Relaxed structures from a DFT study of these cases:
- a 2-atom Fe cluster on bare monoclinic HfO2(-111)
- a single Fe adatom on bare monoclinic HfO2(-111)
- a 3-atom Fe cluster on bare monoclinic HfO2(-111)
- a 4-atom Fe cluster on bare monoclinic HfO2(-111)
- a 5-atom Fe cluster on bare monoclinic HfO2(-111)
- a 6-atom Fe cluster on bare monoclinic HfO2(-111)

They can include metastable forms and reference structures, such as a clean host or a free molecule. Learned potentials proposed many of the starting structures, and made any amorphous part.

A slab (Fe3Hf36O72, net moment 8 μB), relaxed in r2SCAN+rVV10 with the first 36 atoms held:
111
Lattice="11.8704 0 0 -4.9449 11.0328 0 0 0 27.3" pbc="T T F"
O 7.924 3.174 2
O 2.319 6.852 2
O -3.286 10.529 2
O 10.59 0.416 2.448
O 4.985 4.093 2.448
O -0.62 7.771 2.448
O 4.385 0.5 2.553
O -1.22 4.177 2.553
O 5.045 7.855 2.553
O 8.164 0.628 2.949
Hf 9.442 2.306 2.904
O 2.559 4.306 2.949
Hf 3.837 5.984 2.904
O -3.046 7.983 2.949
Hf -1.768 9.662 2.904
O 1.771 1.988 3.136
O 8.036 5.665 3.136
O 2.431 9.343 3.136
Hf 3.79 2.556 3.16
Hf -1.815 6.234 3.16
Hf 4.451 9.911 3.16
Hf 6.25 0.095 3.445
Hf 0.579 0.316 3.425
Hf 0.645 3.772 3.445
Hf 6.844 3.994 3.425
Hf 6.91 7.45 3.445
Hf 1.239 7.671 3.425
O 5.826 2.098 3.943
O 0.221 5.776 3.943
O 6.486 9.454 3.943
O -0.571 2.208 4.154
O 5.695 5.886 4.154
O 0.09 9.564 4.154
O 8.513 3.06 4.492
O 2.908 6.738 4.492
O -2.697 10.416 4.492
O 3.736 2.893 5.136
O -1.881 6.58 5.117
O 4.401 10.245 5.134
O 6.64 0.178 5.498
O 1.026 3.819 5.497
O 7.296 7.547 5.497
O 0.242 0.274 5.729
O 6.492 3.939 5.735
O 0.882 7.634 5.724
Hf 5.484 2.024 6.032
Hf -0.123 5.706 6.041
Hf 6.152 9.379 6.031
O 4.215 0.43 6.182
O -1.384 4.096 6.232
O 4.884 7.79 6.211
Hf -0.285 2.235 6.279
Hf 5.985 5.926 6.285
Hf 0.373 9.595 6.28
O 9.624 1.675 6.546
Hf 8.531 3.542 6.489
Hf 2.93 7.195 6.487
Hf -2.664 10.909 6.502
O 4.061 5.339 6.576
O -1.562 9.048 6.609
Hf 8.376 0.086 6.733
Hf 2.769 3.768 6.749
Hf -2.834 7.436 6.741
O 8.015 5.523 7.048
O 2.435 9.184 7.041
O 1.762 1.848 7.104
O 1.642 5.594 7.18
O 7.208 1.909 7.288
O -3.984 9.302 7.288
O -1.16 6.553 7.586
O 5.207 10.283 7.643
O 4.529 2.859 7.666
O -0.317 2.558 8.325
O 5.992 6.383 8.309
O 0.457 10.159 8.295
O 8.79 3.551 8.599
O 3.288 7.248 8.617
O -2.355 10.944 8.64
O 2.463 3.708 8.848
O 3.099 11.029 8.832
O -3.19 7.37 8.856
O 0.782 7.507 9.215
Hf 7.589 1.979 9.336
Hf 2.153 9.082 9.267
Hf -3.588 9.392 9.336
Hf 1.421 1.84 9.389
Hf 7.637 5.47 9.362
Hf 1.981 5.724 9.35
O -0.024 5.103 9.47
Hf 4.485 3.179 9.638
Hf -1.183 6.894 9.607
Hf 5.157 10.621 9.608
O 6.488 3.76 9.665
O 0.27 0.173 9.791
Hf -1.298 3.473 9.802
O 6.37 8.866 9.801
Hf 5.083 7.212 9.901
Hf -0.522 10.754 9.883
O 5.726 1.4 9.954
O 9.464 1.622 10.242
O -1.755 8.985 10.238
O 4.034 5.197 10.33
O -2.361 5.307 10.333
O 3.978 9.113 10.309
O 3.27 1.67 10.356
O 0.379 2.923 10.835
O 6.616 6.329 10.794
O 0.926 9.616 10.824
Fe 1.081 7.515 11.383
Fe 0.624 5.045 11.461
Fe 2.874 5.824 11.738

A slab (Fe3Hf36O72, net moment 8 μB), relaxed in r2SCAN+rVV10 with the first 36 atoms held:
111
Lattice="11.8704 0 0 -4.9449 11.0328 0 0 0 27.3" pbc="T T F"
O 7.924 3.174 2
O 2.319 6.852 2
O -3.286 10.529 2
O 10.59 0.416 2.448
O 4.985 4.093 2.448
O -0.62 7.771 2.448
O 4.385 0.5 2.553
O -1.22 4.177 2.553
O 5.045 7.855 2.553
O 8.164 0.628 2.949
Hf 9.442 2.306 2.904
O 2.559 4.306 2.949
Hf 3.837 5.984 2.904
O -3.046 7.983 2.949
Hf -1.768 9.662 2.904
O 1.771 1.988 3.136
O 8.036 5.665 3.136
O 2.431 9.343 3.136
Hf 3.79 2.556 3.16
Hf -1.815 6.234 3.16
Hf 4.451 9.911 3.16
Hf 6.25 0.095 3.445
Hf 0.579 0.316 3.425
Hf 0.645 3.772 3.445
Hf 6.844 3.994 3.425
Hf 6.91 7.45 3.445
Hf 1.239 7.671 3.425
O 5.826 2.098 3.943
O 0.221 5.776 3.943
O 6.486 9.454 3.943
O -0.571 2.208 4.154
O 5.695 5.886 4.154
O 0.09 9.564 4.154
O 8.513 3.06 4.492
O 2.908 6.738 4.492
O -2.697 10.416 4.492
O 3.735 2.892 5.132
O -1.87 6.58 5.132
O 4.398 10.251 5.127
O 6.637 0.184 5.495
O 1.031 3.856 5.503
O 7.295 7.524 5.495
O 0.226 0.268 5.734
O 6.491 3.94 5.727
O 0.888 7.619 5.737
Hf 5.477 2.02 6.032
Hf -0.133 5.712 6.042
Hf 6.166 9.375 6.04
O 4.208 0.433 6.204
O -1.389 4.102 6.192
O 4.879 7.782 6.208
Hf -0.283 2.238 6.279
Hf 5.968 5.918 6.257
Hf 0.384 9.603 6.273
Hf 8.546 3.526 6.474
Hf 2.933 7.213 6.498
Hf -2.685 10.873 6.523
O 9.642 1.674 6.58
O 4.027 5.343 6.559
O -1.545 9.034 6.59
Hf 8.373 0.07 6.735
Hf 2.76 3.755 6.743
Hf -2.83 7.472 6.757
O 8.018 5.513 7.032
O 2.433 9.187 7.044
O 1.763 1.832 7.059
O 7.224 1.926 7.275
O 1.61 5.602 7.29
O -3.981 9.276 7.262
O 4.517 2.892 7.646
O 5.162 10.242 7.626
O -1.107 6.544 7.653
O -0.259 2.708 8.298
O 5.975 6.335 8.289
O 0.46 10.153 8.258
O 8.835 3.599 8.606
O 3.245 7.225 8.621
O -2.401 10.922 8.664
O 8.046 0.014 8.836
O 2.425 3.689 8.836
O -3.173 7.356 8.826
Hf 7.698 5.41 9.198
Hf 1.421 1.752 9.342
Hf 7.621 2.019 9.319
Hf 1.997 5.683 9.338
Hf 2.055 9.152 9.361
Hf -3.614 9.351 9.494
O 0.175 0.111 9.603
Hf 4.465 3.261 9.61
O 6.491 3.821 9.622
O 0.901 7.457 9.642
Hf 5.115 10.564 9.593
Hf -1.135 6.869 9.664
O 6.301 8.8 9.725
Hf -0.498 10.914 9.831
O 5.725 1.528 9.85
Hf -1.171 3.427 9.903
O 0.068 5.138 9.866
Hf 5.056 7.151 9.856
O -1.452 8.963 10.043
O 9.47 1.625 10.227
O 3.878 5.29 10.247
O 3.293 1.727 10.308
O 3.917 9.02 10.329
O 9.435 5.343 10.412
O 0.341 2.572 10.787
O 6.688 6.319 10.775
O 1.004 10.011 10.771
Fe 8.363 6.88 11.655
Fe -2.213 8.755 11.75
Fe -3.282 7.993 13.566

A slab (Fe3Hf36O72, net moment 10 μB), relaxed in r2SCAN+rVV10 with the first 36 atoms held:
111
Lattice="11.8704 0 0 -4.9449 11.0328 0 0 0 27.3" pbc="T T F"
O 7.924 3.174 2
O 2.319 6.852 2
O -3.286 10.529 2
O 10.59 0.416 2.448
O 4.985 4.093 2.448
O -0.62 7.771 2.448
O 4.385 0.5 2.553
O -1.22 4.177 2.553
O 5.045 7.855 2.553
O 8.164 0.628 2.949
Hf 9.442 2.306 2.904
O 2.559 4.306 2.949
Hf 3.837 5.984 2.904
O -3.046 7.983 2.949
Hf -1.768 9.662 2.904
O 1.771 1.988 3.136
O 8.036 5.665 3.136
O 2.431 9.343 3.136
Hf 3.79 2.556 3.16
Hf -1.815 6.234 3.16
Hf 4.451 9.911 3.16
Hf 6.25 0.095 3.445
Hf 0.579 0.316 3.425
Hf 0.645 3.772 3.445
Hf 6.844 3.994 3.425
Hf 6.91 7.45 3.445
Hf 1.239 7.671 3.425
O 5.826 2.098 3.943
O 0.221 5.776 3.943
O 6.486 9.454 3.943
O -0.571 2.208 4.154
O 5.695 5.886 4.154
O 0.09 9.564 4.154
O 8.513 3.06 4.492
O 2.908 6.738 4.492
O -2.697 10.416 4.492
O 3.738 2.887 5.133
O -1.86 6.584 5.128
O 4.391 10.262 5.131
O 6.645 0.183 5.504
O 1.033 3.855 5.496
O 7.294 7.533 5.497
O 0.231 0.272 5.729
O 6.489 3.932 5.739
O 0.891 7.623 5.739
Hf 5.495 2.016 6.036
Hf -0.119 5.703 6.031
Hf 6.128 9.394 6.051
O 4.215 0.431 6.191
O -1.399 4.116 6.174
O 4.872 7.778 6.19
Hf -0.293 2.243 6.271
Hf 5.979 5.919 6.268
Hf 0.384 9.605 6.277
Hf 8.535 3.54 6.491
Hf 2.935 7.218 6.5
Hf -2.668 10.887 6.489
O 9.646 1.688 6.599
O 4.032 5.345 6.567
O -1.557 9.029 6.588
Hf 2.771 3.76 6.736
Hf -2.841 7.437 6.73
Hf 8.405 0.063 6.787
O 8.027 5.522 7.028
O 1.759 1.834 7.056
O 2.42 9.199 7.067
O 7.224 1.912 7.307
O 1.609 5.591 7.278
O -3.976 9.28 7.259
O 4.509 2.878 7.649
O -1.096 6.549 7.649
O 5.158 10.225 7.637
O -0.225 2.811 8.265
O 5.99 6.364 8.28
O 0.408 10.105 8.285
O 8.823 3.599 8.612
O 3.217 7.226 8.605
O -2.377 10.941 8.619
O 2.421 3.681 8.835
O -3.189 7.371 8.817
O 8.062 0.007 8.918
Hf 1.425 1.762 9.277
Hf 7.596 2.023 9.35
Hf 7.66 5.479 9.334
Hf 2 5.684 9.325
Hf -3.622 9.371 9.311
Hf 2.064 9.14 9.355
O 0.199 0.127 9.464
Hf 4.455 3.226 9.617
O 6.477 3.797 9.628
Hf -1.148 6.939 9.609
O 0.869 7.476 9.598
Hf -1.229 3.568 9.805
O 6.339 8.795 9.752
Hf 5.112 10.509 9.762
O 5.687 1.485 9.86
O 0.105 5.166 9.893
Hf 5.055 7.124 9.872
Hf -0.531 10.832 9.876
O 9.48 1.736 10.249
O 3.861 5.271 10.229
O -1.74 8.962 10.203
O 3.242 1.692 10.318
O -2.338 5.396 10.3
O 3.894 8.938 10.36
O 0.24 2.515 10.789
O 6.593 6.283 10.773
O 0.973 9.948 10.78
Fe 10.913 1.278 11.757
Fe 5.633 10.289 12.7
Fe 9.93 1.176 13.795

A slab (Fe3Hf36O72, net moment 8 μB), relaxed in PBEsol with the first 36 atoms held:
111
Lattice="11.8704 0 0 -4.9449 11.0328 0 0 0 27.3" pbc="T T F"
O 7.924 3.174 2
O 2.319 6.852 2
O -3.286 10.529 2
O 10.59 0.416 2.448
O 4.985 4.093 2.448
O -0.62 7.771 2.448
O 4.385 0.5 2.553
O -1.22 4.177 2.553
O 5.045 7.855 2.553
O 8.164 0.628 2.949
Hf 9.442 2.306 2.904
O 2.559 4.306 2.949
Hf 3.837 5.984 2.904
O -3.046 7.983 2.949
Hf -1.768 9.662 2.904
O 1.771 1.988 3.136
O 8.036 5.665 3.136
O 2.431 9.343 3.136
Hf 3.79 2.556 3.16
Hf -1.815 6.234 3.16
Hf 4.451 9.911 3.16
Hf 6.25 0.095 3.445
Hf 0.579 0.316 3.425
Hf 0.645 3.772 3.445
Hf 6.844 3.994 3.425
Hf 6.91 7.45 3.445
Hf 1.239 7.671 3.425
O 5.826 2.098 3.943
O 0.221 5.776 3.943
O 6.486 9.454 3.943
O -0.571 2.208 4.154
O 5.695 5.886 4.154
O 0.09 9.564 4.154
O 8.513 3.06 4.492
O 2.908 6.738 4.492
O -2.697 10.416 4.492
O 3.737 2.886 5.134
O -1.884 6.576 5.118
O 4.4 10.242 5.133
O 6.638 0.18 5.496
O 1.023 3.82 5.495
O 7.293 7.546 5.496
O 0.242 0.271 5.728
O 6.493 3.938 5.733
O 0.881 7.632 5.719
Hf 5.485 2.018 6.027
Hf -0.129 5.701 6.032
Hf 6.148 9.374 6.025
O 4.212 0.428 6.183
O -1.389 4.096 6.229
O 4.883 7.786 6.208
Hf -0.283 2.236 6.28
Hf 5.986 5.927 6.287
Hf 0.374 9.596 6.273
O 9.626 1.675 6.549
Hf 8.526 3.539 6.493
Hf 2.925 7.196 6.482
Hf -2.669 10.902 6.503
O 4.057 5.34 6.576
O -1.563 9.046 6.6
Hf 8.378 0.089 6.735
Hf 2.773 3.764 6.741
Hf -2.836 7.438 6.745
O 2.432 9.186 7.033
O 1.756 1.843 7.102
O 8.009 5.523 7.05
O 1.637 5.592 7.171
O 7.212 1.907 7.287
O -3.986 9.295 7.288
O -1.152 6.561 7.589
O 5.204 10.278 7.64
O 4.533 2.86 7.656
O -0.321 2.57 8.324
O 5.98 6.375 8.315
O 0.454 10.147 8.287
O 8.786 3.554 8.607
O 3.287 7.256 8.609
O -2.357 10.933 8.639
O 2.471 3.696 8.832
O 3.098 11.026 8.83
O -3.197 7.364 8.852
Hf 7.595 1.981 9.335
Hf 2 5.705 9.312
O 0.791 7.494 9.26
Hf 2.158 9.087 9.257
Hf -3.589 9.386 9.335
Hf 1.418 1.832 9.38
Hf 7.624 5.463 9.361
O -0.021 5.102 9.47
Hf 4.478 3.167 9.629
Hf -1.194 6.88 9.603
Hf 5.156 10.613 9.604
O 6.479 3.753 9.679
O 0.265 0.164 9.78
Hf -1.283 3.475 9.825
O 6.367 8.861 9.817
O 5.723 1.398 9.943
Hf 5.067 7.206 9.915
Hf -0.515 10.741 9.879
O 9.467 1.614 10.237
O -1.752 8.968 10.23
O 3.273 1.661 10.341
O 3.97 5.213 10.337
O -2.369 5.312 10.326
O 3.973 9.106 10.311
O 0.405 2.915 10.819
O 6.599 6.312 10.797
O 0.933 9.617 10.807
Fe 1.153 7.448 11.321
Fe 0.74 5.102 11.39
Fe 2.873 5.898 11.795

A slab (Fe3Hf36O72, net moment 8 μB), relaxed in rev-vdW-DF2 with the first 36 atoms held:
111
Lattice="11.8704 0 0 -4.9449 11.0328 0 0 0 27.3" pbc="T T F"
O 7.924 3.174 2
O 2.319 6.852 2
O -3.286 10.529 2
O 10.59 0.416 2.448
O 4.985 4.093 2.448
O -0.62 7.771 2.448
O 4.385 0.5 2.553
O -1.22 4.177 2.553
O 5.045 7.855 2.553
O 8.164 0.628 2.949
Hf 9.442 2.306 2.904
O 2.559 4.306 2.949
Hf 3.837 5.984 2.904
O -3.046 7.983 2.949
Hf -1.768 9.662 2.904
O 1.771 1.988 3.136
O 8.036 5.665 3.136
O 2.431 9.343 3.136
Hf 3.79 2.556 3.16
Hf -1.815 6.234 3.16
Hf 4.451 9.911 3.16
Hf 6.25 0.095 3.445
Hf 0.579 0.316 3.425
Hf 0.645 3.772 3.445
Hf 6.844 3.994 3.425
Hf 6.91 7.45 3.445
Hf 1.239 7.671 3.425
O 5.826 2.098 3.943
O 0.221 5.776 3.943
O 6.486 9.454 3.943
O -0.571 2.208 4.154
O 5.695 5.886 4.154
O 0.09 9.564 4.154
O 8.513 3.06 4.492
O 2.908 6.738 4.492
O -2.697 10.416 4.492
O -1.886 6.579 5.131
O 4.396 10.242 5.149
O 3.731 2.893 5.151
O 6.643 0.181 5.511
O 1.029 3.821 5.51
O 7.298 7.549 5.509
O 0.239 0.269 5.746
O 0.88 7.631 5.74
O 6.489 3.935 5.753
Hf 5.481 2.023 6.05
Hf 6.149 9.378 6.047
Hf -0.125 5.703 6.054
O 4.209 0.428 6.2
O 4.879 7.785 6.233
Hf -0.283 2.236 6.303
O -1.389 4.093 6.25
Hf 5.987 5.927 6.307
Hf 0.375 9.598 6.3
Hf 8.524 3.533 6.511
Hf 2.923 7.186 6.508
Hf -2.672 10.899 6.523
O 9.624 1.669 6.564
O 4.059 5.335 6.597
O -1.563 9.043 6.628
Hf 8.376 0.079 6.764
Hf 2.768 3.759 6.78
Hf -2.837 7.429 6.77
O 1.758 1.842 7.131
O 8.012 5.518 7.073
O 2.429 9.18 7.07
O 1.633 5.587 7.217
O 7.203 1.9 7.325
O -3.992 9.293 7.324
O -1.155 6.547 7.624
O 4.532 2.85 7.704
O 5.208 10.273 7.683
O 0.445 10.151 8.334
O -0.328 2.55 8.365
O 5.984 6.372 8.351
O 8.793 3.548 8.637
O 3.281 7.248 8.656
O -2.357 10.938 8.677
O 2.459 3.695 8.891
O -3.195 7.358 8.895
O 3.098 11.018 8.877
O 0.774 7.5 9.288
Hf 2.148 9.08 9.313
Hf 1.414 1.83 9.44
Hf 7.588 1.973 9.387
Hf 7.633 5.46 9.412
Hf 1.979 5.709 9.4
Hf -3.592 9.384 9.385
O -0.028 5.09 9.524
Hf 4.477 3.172 9.691
O 6.482 3.753 9.721
Hf -1.194 6.882 9.653
Hf 5.151 10.605 9.663
O 0.263 0.159 9.853
Hf -1.301 3.459 9.87
O 6.364 8.85 9.855
Hf -0.527 10.746 9.942
O 5.725 1.392 10.015
Hf 5.072 7.192 9.96
O 9.454 1.611 10.311
O -1.763 8.97 10.304
O 3.263 1.657 10.421
O 4.014 5.2 10.39
O -2.367 5.299 10.403
O 3.966 9.095 10.385
O 0.383 2.902 10.893
O 6.617 6.317 10.858
O 0.929 9.615 10.881
Fe 1.089 7.482 11.436
Fe 0.627 5.075 11.51
Fe 2.83 5.856 11.801

A slab (Fe3Hf36O72, net moment 8 μB), relaxed in PBEsol with the first 36 atoms held:
111
Lattice="11.8704 0 0 -4.9449 11.0328 0 0 0 27.3" pbc="T T F"
O 7.924 3.174 2
O 2.319 6.852 2
O -3.286 10.529 2
O 10.59 0.416 2.448
O 4.985 4.093 2.448
O -0.62 7.771 2.448
O 4.385 0.5 2.553
O -1.22 4.177 2.553
O 5.045 7.855 2.553
O 8.164 0.628 2.949
Hf 9.442 2.306 2.904
O 2.559 4.306 2.949
Hf 3.837 5.984 2.904
O -3.046 7.983 2.949
Hf -1.768 9.662 2.904
O 1.771 1.988 3.136
O 8.036 5.665 3.136
O 2.431 9.343 3.136
Hf 3.79 2.556 3.16
Hf -1.815 6.234 3.16
Hf 4.451 9.911 3.16
Hf 6.25 0.095 3.445
Hf 0.579 0.316 3.425
Hf 0.645 3.772 3.445
Hf 6.844 3.994 3.425
Hf 6.91 7.45 3.445
Hf 1.239 7.671 3.425
O 5.826 2.098 3.943
O 0.221 5.776 3.943
O 6.486 9.454 3.943
O -0.571 2.208 4.154
O 5.695 5.886 4.154
O 0.09 9.564 4.154
O 8.513 3.06 4.492
O 2.908 6.738 4.492
O -2.697 10.416 4.492
O 3.733 2.888 5.132
O -1.871 6.574 5.13
O 4.396 10.247 5.127
O 6.634 0.185 5.494
O 1.028 3.855 5.502
O 7.293 7.524 5.494
O 0.227 0.266 5.73
O 6.492 3.937 5.723
O 0.89 7.618 5.733
Hf 5.474 2.014 6.026
Hf -0.136 5.707 6.035
Hf 6.162 9.37 6.033
O 4.204 0.43 6.203
O -1.392 4.1 6.196
O 4.875 7.78 6.208
Hf -0.282 2.238 6.275
Hf 5.97 5.918 6.256
Hf 0.386 9.604 6.27
Hf 8.539 3.525 6.477
Hf 2.927 7.21 6.497
Hf -2.69 10.87 6.522
O 9.641 1.676 6.577
O 4.028 5.343 6.558
O -1.545 9.034 6.585
Hf 8.373 0.073 6.738
Hf 2.761 3.755 6.745
Hf -2.828 7.472 6.755
O 8.013 5.513 7.034
O 2.428 9.187 7.044
O 1.757 1.829 7.059
O 7.224 1.924 7.274
O 1.611 5.596 7.285
O -3.982 9.271 7.259
O 4.516 2.891 7.641
O -1.105 6.547 7.646
O 5.166 10.249 7.62
O -0.263 2.698 8.296
O 5.972 6.34 8.285
O 0.457 10.156 8.255
O 8.828 3.601 8.61
O 3.236 7.224 8.619
O -2.416 10.918 8.666
O 8.044 0.013 8.833
O 2.421 3.682 8.834
O -3.175 7.352 8.814
Hf 7.693 5.411 9.203
Hf 1.418 1.744 9.336
Hf 7.62 2.019 9.316
Hf 1.995 5.679 9.332
Hf 2.051 9.146 9.351
Hf -3.621 9.339 9.483
O 0.18 0.098 9.64
Hf 4.46 3.255 9.603
O 6.485 3.82 9.622
O 0.897 7.451 9.641
Hf 5.11 10.559 9.587
Hf -1.138 6.861 9.657
O 6.293 8.795 9.714
Hf 5.046 7.147 9.847
Hf -0.496 10.908 9.833
O 5.725 1.53 9.863
Hf -1.169 3.421 9.899
O 0.069 5.132 9.864
O -1.46 8.964 10.022
O 9.468 1.62 10.219
O 3.873 5.284 10.236
O 3.289 1.719 10.3
O 3.914 9.019 10.316
O 9.442 5.346 10.406
O 0.339 2.565 10.784
O 6.665 6.316 10.779
O 1.006 10.006 10.762
Fe 8.336 6.896 11.584
Fe -2.231 8.714 11.696
Fe -3.29 7.984 13.455

A slab (Fe3Hf36O72, net moment 8 μB), relaxed in rev-vdW-DF2 with the first 36 atoms held:
111
Lattice="11.8704 0 0 -4.9449 11.0328 0 0 0 27.3" pbc="T T F"
O 7.924 3.174 2
O 2.319 6.852 2
O -3.286 10.529 2
O 10.59 0.416 2.448
O 4.985 4.093 2.448
O -0.62 7.771 2.448
O 4.385 0.5 2.553
O -1.22 4.177 2.553
O 5.045 7.855 2.553
O 8.164 0.628 2.949
Hf 9.442 2.306 2.904
O 2.559 4.306 2.949
Hf 3.837 5.984 2.904
O -3.046 7.983 2.949
Hf -1.768 9.662 2.904
O 1.771 1.988 3.136
O 8.036 5.665 3.136
O 2.431 9.343 3.136
Hf 3.79 2.556 3.16
Hf -1.815 6.234 3.16
Hf 4.451 9.911 3.16
Hf 6.25 0.095 3.445
Hf 0.579 0.316 3.425
Hf 0.645 3.772 3.445
Hf 6.844 3.994 3.425
Hf 6.91 7.45 3.445
Hf 1.239 7.671 3.425
O 5.826 2.098 3.943
O 0.221 5.776 3.943
O 6.486 9.454 3.943
O -0.571 2.208 4.154
O 5.695 5.886 4.154
O 0.09 9.564 4.154
O 8.513 3.06 4.492
O 2.908 6.738 4.492
O -2.697 10.416 4.492
O 3.729 2.889 5.147
O -1.875 6.577 5.146
O 4.392 10.249 5.141
O 6.639 0.187 5.508
O 1.033 3.856 5.516
O 7.298 7.525 5.508
O 6.489 3.936 5.744
O 0.224 0.265 5.75
O 0.886 7.616 5.754
Hf 5.474 2.018 6.048
Hf -0.135 5.71 6.057
Hf 6.162 9.373 6.055
O 4.202 0.429 6.224
O -1.394 4.099 6.216
O 4.873 7.78 6.229
Hf -0.282 2.24 6.301
Hf 5.97 5.919 6.28
Hf 0.386 9.605 6.295
Hf 8.536 3.52 6.497
Hf 2.924 7.205 6.518
Hf -2.693 10.865 6.544
O 9.639 1.671 6.596
O 4.026 5.338 6.576
O -1.547 9.029 6.611
Hf 8.372 0.064 6.766
Hf 2.759 3.747 6.774
Hf -2.831 7.463 6.786
O 1.756 1.827 7.09
O 8.013 5.51 7.065
O 2.428 9.184 7.072
O 7.216 1.918 7.313
O 1.603 5.591 7.324
O -3.989 9.266 7.298
O 4.519 2.882 7.685
O -1.102 6.538 7.69
O 5.171 10.242 7.664
O -0.273 2.688 8.343
O 5.963 6.325 8.328
O 0.446 10.143 8.302
O 8.832 3.595 8.644
O 3.24 7.221 8.655
O -2.412 10.916 8.703
O 8.043 0.004 8.878
O 2.42 3.676 8.879
O -3.176 7.347 8.865
Hf 7.692 5.409 9.255
Hf 1.415 1.744 9.393
Hf 7.616 2.012 9.369
Hf 1.99 5.675 9.384
Hf 2.049 9.144 9.41
Hf -3.62 9.334 9.538
Hf 5.108 10.551 9.646
O 0.178 0.095 9.701
Hf 4.457 3.248 9.663
O 6.484 3.815 9.685
Hf -1.145 6.858 9.716
O 0.89 7.45 9.694
O 6.293 8.783 9.76
O 5.721 1.518 9.916
O 0.066 5.126 9.922
Hf 5.04 7.136 9.91
Hf -0.506 10.897 9.896
Hf -1.18 3.415 9.964
O -1.476 8.958 10.105
O 9.459 1.615 10.296
O 3.861 5.28 10.313
O 3.282 1.711 10.38
O 3.909 9.008 10.397
O 9.438 5.328 10.475
O 6.665 6.308 10.842
O 1.007 9.998 10.833
O 0.343 2.566 10.853
Fe 8.331 6.867 11.723
Fe -2.256 8.716 11.802
Fe -3.324 8.002 13.6

A slab (Fe4Hf36O72, net moment 12 μB), relaxed in r2SCAN+rVV10 with the first 36 atoms held:
112
Lattice="11.8704 0 0 -4.9449 11.0328 0 0 0 27.3" pbc="T T F"
O 7.924 3.174 2
O 2.319 6.852 2
O -3.286 10.529 2
O 10.59 0.416 2.448
O 4.985 4.093 2.448
O -0.62 7.771 2.448
O 4.385 0.5 2.553
O -1.22 4.177 2.553
O 5.045 7.855 2.553
O 8.164 0.628 2.949
Hf 9.442 2.306 2.904
O 2.559 4.306 2.949
Hf 3.837 5.984 2.904
O -3.046 7.983 2.949
Hf -1.768 9.662 2.904
O 1.771 1.988 3.136
O 8.036 5.665 3.136
O 2.431 9.343 3.136
Hf 3.79 2.556 3.16
Hf -1.815 6.234 3.16
Hf 4.451 9.911 3.16
Hf 6.25 0.095 3.445
Hf 0.579 0.316 3.425
Hf 0.645 3.772 3.445
Hf 6.844 3.994 3.425
Hf 6.91 7.45 3.445
Hf 1.239 7.671 3.425
O 5.826 2.098 3.943
O 0.221 5.776 3.943
O 6.486 9.454 3.943
O -0.571 2.208 4.154
O 5.695 5.886 4.154
O 0.09 9.564 4.154
O 8.513 3.06 4.492
O 2.908 6.738 4.492
O -2.697 10.416 4.492
O 3.744 2.903 5.129
O -1.864 6.589 5.139
O 4.391 10.269 5.116
O 6.638 0.184 5.497
O 1.037 3.867 5.499
O 7.298 7.509 5.495
O 0.222 0.276 5.729
O 6.503 3.952 5.734
O 0.889 7.623 5.735
Hf 5.487 2.02 6.029
Hf -0.127 5.714 6.039
Hf 6.148 9.383 6.046
O 4.218 0.432 6.199
O -1.394 4.111 6.158
O 4.872 7.776 6.18
Hf -0.283 2.244 6.275
Hf 5.978 5.928 6.271
Hf 0.383 9.61 6.288
Hf 8.55 3.539 6.479
Hf 2.931 7.229 6.495
Hf -2.682 10.867 6.494
O 9.658 1.684 6.619
O 4.033 5.359 6.575
O -1.545 9.026 6.582
Hf 8.385 0.065 6.74
Hf 2.774 3.776 6.726
Hf -2.835 7.469 6.758
O 1.784 1.837 7.023
O 8.041 5.525 7.06
O 2.409 9.199 7.055
O -3.977 9.269 7.212
O 7.23 1.934 7.273
O 1.612 5.611 7.291
O 4.527 2.899 7.636
O 5.097 10.177 7.604
O -1.082 6.548 7.682
O -0.185 2.864 8.265
O 6.007 6.374 8.298
O 0.396 10.09 8.312
O 8.864 3.603 8.606
O 3.24 7.247 8.627
O -2.331 10.924 8.618
O 2.446 3.695 8.825
O 8.025 0.023 8.857
O -3.141 7.406 8.86
O 0.113 0.202 9.14
Hf 1.505 1.75 9.218
Hf 7.75 5.445 9.242
Hf 7.609 2.03 9.314
Hf 1.999 5.683 9.338
Hf 2.062 9.165 9.376
Hf -3.634 9.428 9.421
Hf 4.494 3.259 9.598
O 6.516 3.832 9.605
O 0.885 7.471 9.626
Hf 5.097 10.643 9.621
Hf -1.128 6.913 9.659
O 6.271 8.818 9.693
O 5.72 1.514 9.858
Hf -1.167 3.456 9.856
Hf 5.014 7.154 9.852
Hf -0.53 10.865 9.91
O 0.132 5.132 9.97
O 9.466 1.676 10.204
O 3.878 5.298 10.237
O 3.31 1.741 10.29
O -2.326 5.346 10.317
O -1.626 8.958 10.351
O 3.921 9.023 10.366
O 0.298 2.362 10.792
O 6.657 6.258 10.783
O 1.011 9.992 10.8
Fe 0.451 0.419 11.389
Fe 6.475 9.285 11.787
Fe -3.075 9.357 11.863
Fe 7.476 7.271 12.146
